Relaxed structures from a DFT study of these cases:
- H2O adsorbed on a full inhibitor layer of pivalic acid (bound by tBuCOOH → C5H9O2* + ½ H2; 3.4 per nm²) on bare Cu(111)
- the reaction C5H9O2* + H2O → tBuCOOH + OH* at a full inhibitor layer of pivalic acid (bound by tBuCOOH → C5H9O2* + ½ H2; 3.4 per nm²) on bare Cu(111)

They can include metastable forms and reference structures, such as a clean host or a free molecule. Learned potentials proposed many of the starting structures, and made any amorphous part.

A slab (C20Cu108H37O9), relaxed in r2SCAN+rVV10 with the first 54 atoms held:
174
Lattice="13.0813 0 0 -6.5407 11.3288 0 0 0 27.5" pbc="T T F"
Cu 2.907 0 6
Cu 7.267 0 6
Cu 11.628 0 6
Cu 0.727 1.259 6
Cu 5.087 1.259 6
Cu 9.448 1.259 6
Cu -1.454 2.518 6
Cu 2.907 2.518 6
Cu 7.267 2.518 6
Cu 0.727 3.776 6
Cu 5.087 3.776 6
Cu 9.448 3.776 6
Cu -1.454 5.035 6
Cu 2.907 5.035 6
Cu 7.267 5.035 6
Cu -3.634 6.294 6
Cu 0.727 6.294 6
Cu 5.087 6.294 6
Cu -1.454 7.552 6
Cu 2.907 7.552 6
Cu 7.267 7.552 6
Cu -3.634 8.811 6
Cu 0.727 8.811 6
Cu 5.087 8.811 6
Cu -5.814 10.07 6
Cu -1.454 10.07 6
Cu 2.907 10.07 6
Cu 1.454 0 8.056
Cu 5.814 0 8.056
Cu 10.174 0 8.056
Cu -0.727 1.259 8.056
Cu 3.634 1.259 8.056
Cu 7.994 1.259 8.056
Cu 1.454 2.518 8.056
Cu 5.814 2.518 8.056
Cu 10.174 2.518 8.056
Cu -0.727 3.776 8.056
Cu 3.634 3.776 8.056
Cu 7.994 3.776 8.056
Cu -2.907 5.035 8.056
Cu 1.454 5.035 8.056
Cu 5.814 5.035 8.056
Cu -0.727 6.294 8.056
Cu 3.634 6.294 8.056
Cu 7.994 6.294 8.056
Cu -2.907 7.552 8.056
Cu 1.454 7.552 8.056
Cu 5.814 7.552 8.056
Cu -5.087 8.811 8.056
Cu -0.727 8.811 8.056
Cu 3.634 8.811 8.056
Cu -2.907 10.07 8.056
Cu 1.454 10.07 8.056
Cu 5.814 10.07 8.056
Cu 0.01 0.007 10.103
Cu 8.72 0.004 10.091
Cu 2.178 1.262 10.122
Cu 6.538 1.262 10.096
Cu 10.893 1.259 10.098
Cu -0.009 2.487 10.135
Cu 4.346 2.53 10.149
Cu 8.707 2.51 10.133
Cu 2.189 3.744 10.096
Cu 6.531 3.749 10.124
Cu 10.894 3.752 10.103
Cu -0.01 5.018 10.069
Cu 8.724 5.006 10.103
Cu -2.19 6.285 10.073
Cu 2.17 6.266 10.076
Cu 6.521 6.302 10.124
Cu 4.339 7.529 10.08
Cu 8.685 7.539 10.11
Cu -0.006 7.55 10.111
Cu -2.181 8.807 10.103
Cu 2.139 8.793 10.1
Cu 6.529 8.782 10.11
Cu -0.022 10.038 10.115
Cu 4.35 10.047 10.068
Cu -4.366 10.057 10.078
Cu -2.174 11.305 10.101
Cu 4.385 5.022 10.155
Cu 5.072 1.226 12.085
Cu 0.717 3.8 12.081
Cu 2.874 5.033 12.098
Cu -1.444 5.051 12.099
Cu 7.285 5.06 12.071
Cu -3.617 6.292 12.113
Cu 0.707 6.255 12.117
Cu -1.48 7.513 12.108
Cu 2.842 7.518 12.079
Cu -3.637 8.794 12.099
Cu 5.024 8.817 12.079
Cu 2.877 10.035 12.078
Cu 7.27 10.042 12.087
Cu -3.651 11.288 12.085
Cu 0.717 11.295 12.066
Cu 5.081 11.265 12.067
Cu 9.421 1.14 12.156
Cu 0.718 1.202 12.224
Cu -1.382 2.511 12.171
Cu 2.908 2.503 12.213
Cu 7.241 2.461 12.193
Cu 5.101 3.792 12.248
Cu 9.424 3.841 12.174
Cu 5.063 6.312 12.186
Cu 0.707 8.764 12.233
Cu -1.485 10.048 12.208
Cu 7.306 7.545 12.256
O 10.152 2.464 13.435
O 4.811 7.47 13.883
O 0.731 1.451 14.188
O 2.672 2.575 14.167
O 7.341 2.651 14.17
O 5.622 4.088 14.16
O 6.98 7.856 14.244
O 0.584 8.904 14.2
O -1.302 10.118 14.168
H 9.923 2.434 14.37
C 5.777 7.924 14.596
C 1.632 2.149 14.741
C 6.625 3.546 14.709
H 4.236 10.123 14.684
C -0.312 9.603 14.757
H 5.939 10.595 14.902
H 8.017 5.825 15.14
H 9.099 4.429 15.28
C 5.078 10.124 15.386
H 0.417 4.408 15.531
H 7.657 0.273 15.748
H -0.69 3.042 15.745
C 8.297 4.982 15.776
H 3.324 8.055 15.808
C 5.4 8.693 15.863
H 2.019 10.102 16.019
C 7.089 4.072 16.071
H 5.652 5.681 16.076
C 1.389 2.567 16.192
C 0.194 3.536 16.153
H 2.875 4.148 16.172
C -0.131 9.888 16.247
H 4.796 10.733 16.249
H 5.129 0.313 16.257
H 7.449 9.196 16.373
C 1.171 10.697 16.358
H 8.341 2.354 16.53
C 4.149 8.107 16.52
H 0.166 0.824 16.62
H 0.834 7.974 16.598
C 5.992 4.888 16.739
H 8.686 5.382 16.716
H -2.242 10.149 16.687
H 3.479 2.602 16.761
C 2.615 3.269 16.762
C 6.576 8.736 16.836
C -1.304 10.697 16.793
H 4.327 7.105 16.91
H -0.907 7.968 16.919
C 1.037 1.334 17.028
C 7.524 2.921 16.975
H 5.129 4.268 16.983
C 0.008 8.561 16.999
H 1.87 0.627 17.051
H 6.699 2.23 17.164
H -0.03 3.885 17.164
H 6.853 7.733 17.163
H 3.849 8.745 17.354
H 1.337 10.993 17.398
H 6.37 5.332 17.663
H 6.298 9.321 17.716
H 2.417 3.579 17.792
H 7.861 3.32 17.934
H -1.143 10.91 17.852
H 0.82 1.637 18.055
H 0.195 8.755 18.058
